Relaxed structures from a DFT study of In on Si's site at the Frank partial of interstitial type in Si (Fd-3m)

They can include metastable forms and reference structures, such as a clean host or a free molecule. Learned potentials proposed many of the starting structures, and made any amorphous part.

The defect in the dipole's cell (InSi623, charge +1), relaxed in r2SCAN:
624
Lattice="20.0514 -20.3168 -0.0005 20.2121 20.3168 -0.0013 0 0 15.3992" pbc="T T T"
Si 25.356 -12.397 0.018
Si 18.65 -9.755 0.019
Si 14.119 -9.156 0.006
Si 20.9 -9.009 0.037
Si 14.136 -6.765 0.043
Si 25.563 6.794 0.034
Si 18.798 9.018 0.036
Si 25.58 9.187 -0.001
Si 21.045 9.769 0.015
Si 14.337 12.387 0.021
Si 25.371 -10.054 0.053
Si 27.656 -9.531 0.095
Si 27.65 -7.151 0.107
Si 20.926 -6.658 0.073
Si 29.911 -6.567 0.111
Si 23.208 -5.973 0.09
Si 16.372 -5.895 0.065
Si 29.944 -4.165 0.146
Si 23.253 -3.597 0.123
Si 16.386 -3.516 0.113
Si 25.55 -2.907 0.143
Si 11.8 -2.81 0.119
Si 18.667 -2.737 0.119
Si 21.043 2.75 0.115
Si 27.92 2.854 0.1
Si 23.321 3.533 0.102
Si 16.453 3.6 0.132
Si 23.331 5.914 0.056
Si 16.495 5.975 0.093
Si 9.776 6.557 0.127
Si 18.774 6.667 0.071
Si 12.04 7.137 0.113
Si 12.037 9.518 0.095
Si 14.322 10.045 0.055
Si 25.584 -0.491 0.219
Si 18.72 -0.367 0.18
Si 21 0.378 0.173
Si 14.166 2.892 0.161
Si 9.756 4.161 0.174
Si 14.176 0.472 0.274
Si 11.914 -0.295 0.426
Si 27.883 0.332 0.355
Si 8.295 -1.336 1.476
Si 6.007 -1.134 1.604
Si 5.948 1.127 1.66
Si 33.778 1.147 1.692
Si 31.541 1.516 1.667
Si 3.837 1.956 1.747
Si 37.797 1.982 1.743
Si 22.08 18.35 1.741
Si 19.734 -19.146 1.759
Si 17.558 -15.992 1.847
Si 6.384 -4.762 1.843
Si 8.503 -3.631 1.842
Si 35.88 -1.959 1.793
Si 33.779 -1.121 1.751
Si 22.127 16.009 1.84
Si 19.931 19.159 1.765
Si 24.115 -16.062 1.874
Si 19.754 -15.202 1.862
Si 26.44 -13.254 1.943
Si 13.099 -13.163 1.88
Si 19.754 -12.87 1.902
Si 15.28 -12.207 1.896
Si 21.989 -12.144 1.921
Si 15.281 -9.855 1.929
Si 10.81 -9.564 1.894
Si 17.51 -9.008 1.948
Si 10.856 -7.186 1.889
Si 33.349 -4.783 1.932
Si 35.635 -4.257 1.884
Si 31.216 3.776 1.883
Si 6.359 4.738 1.9
Si 33.339 4.839 1.861
Si 28.841 7.226 1.885
Si 22.195 9.032 1.942
Si 28.888 9.604 1.889
Si 24.422 9.893 1.921
Si 17.705 12.15 1.921
Si 24.43 12.25 1.887
Si 19.938 12.882 1.899
Si 26.612 13.229 1.866
Si 19.935 15.213 1.86
Si 28.739 -10.447 2.024
Si 22.012 -9.808 1.959
Si 24.288 -9.183 1.98
Si 31 -7.498 2.027
Si 24.312 -6.819 2.013
Si 17.525 -6.648 1.985
Si 26.594 -6.206 2.035
Si 12.979 -6.026 1.971
Si 19.789 -5.877 2.001
Si 12.969 -3.591 2.034
Si 19.823 -3.514 2.038
Si 15.231 -2.735 2.045
Si 24.485 2.753 2.028
Si 19.887 3.529 2.036
Si 26.74 3.62 2.018
Si 19.917 5.892 1.998
Si 26.724 6.058 1.96
Si 13.107 6.203 2.041
Si 22.178 6.669 1.978
Si 15.387 6.82 2.015
Si 8.693 7.491 2.037
Si 15.41 9.182 1.982
Si 17.684 9.815 1.958
Si 10.953 10.438 2.021
Si 13.26 13.22 1.961
Si 26.642 -3.798 2.065
Si 28.922 -3.15 2.11
Si 22.114 -2.786 2.05
Si 22.162 -0.411 2.089
Si 17.577 0.421 2.112
Si 24.446 0.354 2.129
Si 17.599 2.796 2.058
Si 10.79 3.154 2.133
Si 13.069 3.797 2.077
Si 15.308 -0.341 2.17
Si 28.865 -0.707 2.405
Si 10.873 0.718 2.426
Si 8.819 -0.065 3.34
Si 30.894 0.088 3.364
Si 5.027 -1.923 3.551
Si 7.142 1.596 3.584
Si 34.726 1.953 3.625
Si 20.749 -18.342 3.691
Si 32.553 -1.587 3.651
Si 2.871 -1.157 3.658
Si 36.869 -1.143 3.71
Si 2.836 1.156 3.671
Si 36.862 1.171 3.693
Si 18.947 18.348 3.709
Si 20.828 -16 3.784
Si 23.046 -15.263 3.802
Si 16.478 -15.216 3.782
Si 16.439 -12.895 3.818
Si 23.078 -12.95 3.843
Si 18.65 -12.092 3.832
Si 11.956 -10.216 3.823
Si 9.707 -6.534 3.804
Si 5.178 -4.212 3.758
Si 9.726 -4.144 3.79
Si 32.256 -3.879 3.826
Si 7.441 3.88 3.822
Si 29.955 4.216 3.812
Si 34.526 4.243 3.774
Si 29.98 6.596 3.813
Si 32.125 7.74 3.805
Si 25.58 9.187 3.848
Si 27.739 10.259 3.815
Si 21.05 12.111 3.827
Si 27.783 12.622 3.795
Si 16.618 12.949 3.847
Si 23.261 12.922 3.808
Si 23.224 15.244 3.77
Si 16.651 15.263 3.811
Si 18.865 16.006 3.786
Si 25.357 -12.394 3.868
Si 25.373 -10.051 3.903
Si 18.653 -9.752 3.869
Si 27.658 -9.525 3.945
Si 14.119 -9.155 3.857
Si 20.902 -9.007 3.887
Si 14.136 -6.765 3.893
Si 20.927 -6.656 3.923
Si 23.206 -5.97 3.94
Si 16.373 -5.894 3.914
Si 23.322 3.531 3.948
Si 23.331 5.913 3.904
Si 16.495 5.975 3.943
Si 18.773 6.667 3.92
Si 25.563 6.794 3.882
Si 18.798 9.018 3.885
Si 12.037 9.519 3.944
Si 21.045 9.77 3.864
Si 14.324 10.037 3.911
Si 14.343 12.375 3.883
Si 27.657 -7.143 3.957
Si 29.92 -6.562 3.966
Si 29.943 -4.164 4.007
Si 23.253 -3.594 3.973
Si 16.387 -3.515 3.962
Si 25.541 -2.886 3.994
Si 11.8 -2.81 3.969
Si 18.667 -2.737 3.967
Si 18.726 -0.366 4.022
Si 21.009 0.378 4.011
Si 21.044 2.75 3.961
Si 27.903 2.844 3.955
Si 14.165 2.892 4.01
Si 16.453 3.6 3.98
Si 9.755 4.16 4.024
Si 9.775 6.556 3.977
Si 12.039 7.137 3.962
Si 25.538 -0.463 4.098
Si 14.175 0.472 4.122
Si 27.794 0.32 4.236
Si 11.913 -0.296 4.274
Si 8.291 -1.336 5.326
Si 31.406 1.368 5.333
Si 6.002 -1.135 5.456
Si 5.939 1.126 5.515
Si 33.691 1.154 5.492
Si 19.768 -19.147 5.63
Si 35.853 -1.95 5.625
Si 33.748 -1.107 5.575
Si 3.825 1.955 5.604
Si 37.844 1.988 5.625
Si 22.091 18.348 5.601
Si 19.947 19.159 5.631
Si 24.113 -16.063 5.725
Si 17.568 -15.988 5.703
Si 19.76 -15.199 5.716
Si 13.084 -13.195 5.724
Si 15.268 -12.223 5.745
Si 10.809 -9.561 5.746
Si 10.856 -7.184 5.74
Si 6.383 -4.761 5.692
Si 35.629 -4.25 5.729
Si 8.502 -3.63 5.691
Si 31.196 3.666 5.69
Si 6.358 4.738 5.749
Si 33.313 4.796 5.7
Si 28.831 7.24 5.743
Si 28.883 9.614 5.744
Si 24.429 12.251 5.736
Si 26.611 13.231 5.715
Si 19.939 15.211 5.714
Si 22.132 16.007 5.693
Si 26.44 -13.254 5.793
Si 19.758 -12.868 5.754
Si 21.992 -12.142 5.772
Si 15.275 -9.866 5.778
Si 22.012 -9.808 5.809
Si 24.288 -9.183 5.83
Si 17.504 -9.014 5.797
Si 17.521 -6.653 5.835
Si 12.979 -6.026 5.821
Si 33.335 -4.739 5.752
Si 19.916 5.892 5.847
Si 26.718 6.06 5.812
Si 22.177 6.669 5.825
Si 22.194 9.032 5.79
Si 15.412 9.177 5.836
Si 17.685 9.813 5.81
Si 24.42 9.894 5.769
Si 17.708 12.148 5.774
Si 19.941 12.88 5.751
Si 13.253 13.251 5.797
Si 28.74 -10.446 5.873
Si 31.002 -7.499 5.877
Si 24.31 -6.82 5.861
Si 26.59 -6.205 5.883
Si 19.784 -5.881 5.85
Si 26.628 -3.796 5.911
Si 12.969 -3.591 5.884
Si 19.817 -3.518 5.888
Si 22.105 -2.787 5.899
Si 15.231 -2.735 5.894
Si 22.131 -0.411 5.95
Si 17.598 2.795 5.906
Si 24.471 2.753 5.882
Si 19.886 3.528 5.883
Si 26.727 3.621 5.868
Si 13.07 3.796 5.926
Si 13.107 6.202 5.89
Si 15.389 6.816 5.867
Si 8.693 7.492 5.887
Si 10.955 10.438 5.872
Si 28.905 -3.152 5.96
Si 15.309 -0.341 6.016
Si 17.578 0.42 5.956
Si 24.395 0.356 5.989
Si 10.791 3.153 5.983
Si 28.823 -0.709 6.235
Si 10.876 0.717 6.275
Si 8.823 -0.066 7.187
Si 30.863 0.079 7.167
Si 5.03 -1.925 7.407
Si 7.147 1.597 7.43
Si 34.66 1.949 7.44
Si 32.53 -1.586 7.48
Si 2.874 -1.158 7.519
Si 36.839 -1.142 7.55
Si 2.835 1.154 7.539
Si 36.81 1.171 7.522
Si 20.748 -18.343 7.57
Si 20.83 -16 7.638
Si 16.468 -15.222 7.63
Si 5.18 -4.214 7.611
Si 9.726 -4.143 7.639
Si 29.963 4.183 7.63
Si 34.512 4.24 7.618
Si 29.986 6.574 7.647
Si 27.781 12.63 7.645
Si 23.226 15.242 7.623
Si 18.86 16.009 7.634
Si 18.925 18.352 7.557
Si 23.047 -15.264 7.654
Si 23.077 -12.95 7.694
Si 16.432 -12.901 7.666
Si 25.357 -12.395 7.719
Si 18.645 -12.096 7.681
Si 11.956 -10.224 7.67
Si 18.65 -9.756 7.719
Si 14.118 -9.159 7.706
Si 20.898 -9.01 7.736
Si 14.135 -6.768 7.743
Si 9.706 -6.531 7.654
Si 32.249 -3.878 7.67
Si 7.442 3.881 7.67
Si 25.555 6.799 7.73
Si 32.124 7.729 7.65
Si 18.799 9.016 7.736
Si 25.576 9.191 7.697
Si 21.047 9.768 7.715
Si 27.732 10.269 7.665
Si 21.052 12.109 7.679
Si 14.338 12.391 7.72
Si 23.262 12.921 7.66
Si 16.615 12.954 7.695
Si 16.645 15.268 7.656
Si 25.372 -10.052 7.752
Si 27.657 -9.526 7.793
Si 27.654 -7.145 7.804
Si 20.923 -6.659 7.772
Si 29.917 -6.565 7.814
Si 23.201 -5.973 7.788
Si 16.37 -5.897 7.764
Si 29.937 -4.168 7.848
Si 23.243 -3.598 7.821
Si 16.384 -3.518 7.812
Si 25.528 -2.889 7.841
Si 11.801 -2.809 7.819
Si 18.663 -2.739 7.817
Si 21.035 2.75 7.813
Si 27.895 2.838 7.799
Si 23.31 3.536 7.798
Si 16.455 3.597 7.831
Si 23.325 5.916 7.755
Si 16.497 5.971 7.793
Si 9.776 6.556 7.826
Si 18.775 6.665 7.771
Si 12.041 7.136 7.811
Si 12.038 9.517 7.792
Si 14.322 10.047 7.755
Si 25.513 -0.466 7.938
Si 18.71 -0.367 7.876
Si 20.982 0.378 7.865
Si 14.167 2.892 7.86
Si 9.756 4.16 7.873
Si 14.18 0.472 7.972
Si 11.917 -0.295 8.123
Si 27.767 0.315 8.068
Si 31.386 1.375 9.124
Si 8.299 -1.335 9.176
Si 6.012 -1.135 9.306
Si 33.667 1.155 9.337
Si 33.719 -1.107 9.417
Si 5.954 1.126 9.364
Si 19.711 -19.148 9.486
Si 6.385 -4.762 9.545
Si 8.504 -3.63 9.542
Si 35.829 -1.947 9.473
Si 3.845 1.956 9.455
Si 37.765 1.979 9.48
Si 31.185 3.667 9.532
Si 33.306 4.79 9.549
Si 22.127 16.008 9.542
Si 22.074 18.35 9.452
Si 19.922 19.157 9.482
Si 24.116 -16.061 9.576
Si 17.554 -15.995 9.552
Si 19.751 -15.205 9.565
Si 26.441 -13.254 9.642
Si 13.081 -13.2 9.573
Si 19.75 -12.873 9.603
Si 15.264 -12.227 9.593
Si 21.985 -12.147 9.621
Si 15.273 -9.869 9.628
Si 10.808 -9.563 9.591
Si 17.502 -9.016 9.647
Si 10.856 -7.186 9.588
Si 33.331 -4.742 9.595
Si 35.623 -4.249 9.578
Si 6.361 4.738 9.6
Si 28.83 7.237 9.573
Si 22.195 9.031 9.643
Si 28.882 9.612 9.584
Si 24.421 9.893 9.622
Si 17.705 12.151 9.623
Si 24.43 12.25 9.588
Si 19.938 12.881 9.6
Si 13.252 13.248 9.643
Si 26.612 13.231 9.568
Si 19.935 15.212 9.562
Si 28.74 -10.447 9.721
Si 22.008 -9.812 9.658
Si 24.284 -9.188 9.679
Si 31.001 -7.506 9.721
Si 24.305 -6.825 9.709
Si 17.519 -6.655 9.685
Si 26.585 -6.213 9.73
Si 12.979 -6.027 9.67
Si 19.782 -5.883 9.7
Si 12.969 -3.591 9.734
Si 19.813 -3.52 9.738
Si 22.1 -2.79 9.749
Si 15.231 -2.735 9.745
Si 24.462 2.753 9.728
Si 19.886 3.528 9.738
Si 26.716 3.626 9.705
Si 19.916 5.891 9.699
Si 26.714 6.063 9.655
Si 13.108 6.202 9.74
Si 22.177 6.669 9.679
Si 15.389 6.817 9.714
Si 8.694 7.491 9.736
Si 15.411 9.179 9.679
Si 17.684 9.814 9.658
Si 10.955 10.433 9.719
Si 26.618 -3.806 9.753
Si 28.893 -3.164 9.797
Si 22.113 -0.414 9.796
Si 17.577 0.42 9.814
Si 24.37 0.355 9.825
Si 17.598 2.795 9.759
Si 10.791 3.154 9.833
Si 13.071 3.796 9.776
Si 15.308 -0.341 9.871
Si 28.797 -0.717 10.041
Si 10.879 0.717 10.125
Si 30.837 0.073 10.944
Si 8.828 -0.068 11.039
Si 5.032 -1.924 11.252
Si 32.501 -1.595 11.332
Si 7.155 1.596 11.283
Si 34.555 1.919 11.34
Si 20.749 -18.343 11.398
Si 2.876 -1.158 11.361
Si 36.807 -1.148 11.407
Si 2.837 1.154 11.374
Si 36.737 1.166 11.399
Si 18.902 18.352 11.411
Si 20.827 -16.001 11.485
Si 23.045 -15.264 11.503
Si 16.458 -15.235 11.48
Si 23.075 -12.951 11.543
Si 16.423 -12.91 11.516
Si 18.638 -12.103 11.531
Si 11.955 -10.219 11.517
Si 9.707 -6.534 11.504
Si 5.179 -4.213 11.46
Si 9.728 -4.145 11.489
Si 32.242 -3.891 11.516
Si 7.444 3.881 11.521
Si 29.946 4.21 11.463
Si 34.497 4.221 11.47
Si 29.978 6.593 11.486
Si 32.121 7.735 11.496
Si 25.58 9.187 11.549
Si 27.739 10.257 11.515
Si 21.05 12.11 11.528
Si 27.784 12.621 11.496
Si 23.261 12.921 11.509
Si 16.613 12.955 11.545
Si 23.224 15.243 11.471
Si 16.641 15.27 11.506
Si 18.856 16.008 11.483
Si 25.355 -12.397 11.568
Si 25.37 -10.055 11.601
Si 18.646 -9.761 11.568
Si 27.655 -9.532 11.642
Si 14.118 -9.158 11.555
Si 20.895 -9.014 11.586
Si 14.136 -6.767 11.592
Si 20.919 -6.663 11.622
Si 23.199 -5.979 11.637
Si 16.371 -5.896 11.614
Si 27.88 2.858 11.638
Si 23.33 5.914 11.608
Si 16.495 5.975 11.643
Si 18.774 6.666 11.621
Si 25.561 6.795 11.583
Si 18.798 9.017 11.586
Si 12.037 9.517 11.643
Si 21.045 9.769 11.565
Si 14.323 10.04 11.6
Si 14.339 12.379 11.562
Si 27.651 -7.152 11.651
Si 29.915 -6.581 11.658
Si 29.931 -4.188 11.679
Si 23.239 -3.604 11.671
Si 16.385 -3.517 11.663
Si 25.527 -2.903 11.687
Si 11.801 -2.81 11.669
Si 18.665 -2.738 11.669
Si 18.718 -0.367 11.732
Si 20.996 0.378 11.725
Si 21.04 2.75 11.666
Si 14.166 2.892 11.711
Si 23.318 3.533 11.653
Si 16.453 3.6 11.681
Si 9.757 4.161 11.723
Si 9.776 6.556 11.676
Si 12.04 7.136 11.662
Si 25.479 -0.483 11.763
Si 27.712 0.334 11.848
Si 14.178 0.472 11.824
Si 11.916 -0.295 11.975
Si 31.212 1.416 12.873
Si 8.298 -1.337 13.025
Si 6.01 -1.135 13.154
Si 5.95 1.126 13.21
Si 19.734 -19.15 13.314
Si 35.786 -1.938 13.331
Si 33.641 -1.139 13.305
Si 33.506 1.124 13.252
Si 3.839 1.955 13.297
Si 37.797 1.979 13.302
Si 22.081 18.348 13.293
Si 19.933 19.157 13.318
Si 24.115 -16.062 13.424
Si 17.555 -15.996 13.399
Si 19.751 -15.204 13.414
Si 13.076 -13.189 13.423
Si 15.263 -12.224 13.443
Si 10.81 -9.564 13.442
Si 10.857 -7.187 13.438
Si 6.385 -4.763 13.393
Si 33.336 -4.773 13.431
Si 35.619 -4.247 13.427
Si 8.503 -3.632 13.391
Si 31.171 3.697 13.361
Si 6.36 4.737 13.449
Si 33.304 4.803 13.393
Si 28.842 7.227 13.434
Si 28.887 9.605 13.44
Si 24.43 12.25 13.437
Si 19.938 12.882 13.449
Si 26.612 13.228 13.416
Si 19.934 15.213 13.411
Si 22.128 16.007 13.39
Si 26.44 -13.255 13.492
Si 19.751 -12.872 13.452
Si 21.987 -12.146 13.47
Si 15.274 -9.866 13.477
Si 22.009 -9.811 13.508
Si 24.286 -9.188 13.529
Si 17.503 -9.015 13.496
Si 17.521 -6.653 13.535
Si 12.979 -6.027 13.52
Si 19.917 5.892 13.549
Si 26.723 6.061 13.51
Si 22.178 6.67 13.529
Si 22.195 9.032 13.492
Si 15.41 9.182 13.531
Si 17.684 9.814 13.508
Si 24.421 9.892 13.471
Si 17.705 12.15 13.471
Si 13.252 13.226 13.484
Si 28.738 -10.449 13.572
Si 30.997 -7.505 13.575
Si 24.306 -6.824 13.559
Si 26.59 -6.22 13.58
Si 19.785 -5.881 13.551
Si 26.623 -3.812 13.604
Si 12.969 -3.591 13.584
Si 19.818 -3.517 13.589
Si 28.913 -3.178 13.626
Si 22.109 -2.789 13.602
Si 15.231 -2.735 13.595
Si 17.598 2.796 13.609
Si 24.479 2.752 13.584
Si 19.886 3.528 13.588
Si 26.735 3.623 13.569
Si 13.07 3.797 13.627
Si 13.107 6.203 13.59
Si 15.388 6.82 13.565
Si 8.692 7.49 13.586
Si 10.952 10.433 13.571
Si 28.713 -0.742 13.741
Si 22.142 -0.413 13.657
Si 15.308 -0.341 13.721
Si 17.577 0.421 13.664
Si 24.419 0.352 13.693
Si 10.791 3.154 13.683
Si 10.876 0.718 13.975
Si 8.824 -0.067 14.888
Si 5.031 -1.925 15.1
In 30.813 0.085 15.074
Si 7.15 1.597 15.13
Si 34.614 1.951 15.126
Si 20.751 -18.343 15.241
Si 2.875 -1.158 15.207
Si 36.824 -1.145 15.241
Si 2.838 1.154 15.221
Si 36.776 1.171 15.206
Si 18.915 18.354 15.243
Si 20.828 -16.001 15.333
Si 16.461 -15.225 15.327
Si 5.18 -4.214 15.309
Si 9.727 -4.145 15.339
Si 32.589 -1.75 15.285
Si 29.989 4.18 15.346
Si 34.498 4.243 15.314
Si 29.994 6.574 15.35
Si 27.784 12.622 15.346
Si 23.224 15.243 15.32
Si 18.856 16.011 15.331
Si 23.045 -15.264 15.351
Si 23.076 -12.951 15.392
Si 16.429 -12.901 15.364
Si 18.643 -12.097 15.38
Si 11.956 -10.218 15.37
Si 9.707 -6.534 15.354
Si 32.276 -4.003 15.389
Si 7.443 3.881 15.371
Si 32.127 7.736 15.354
Si 27.739 10.259 15.365
Si 21.05 12.11 15.377
Si 23.261 12.921 15.358
Si 16.613 12.953 15.392
Si 16.642 15.268 15.353
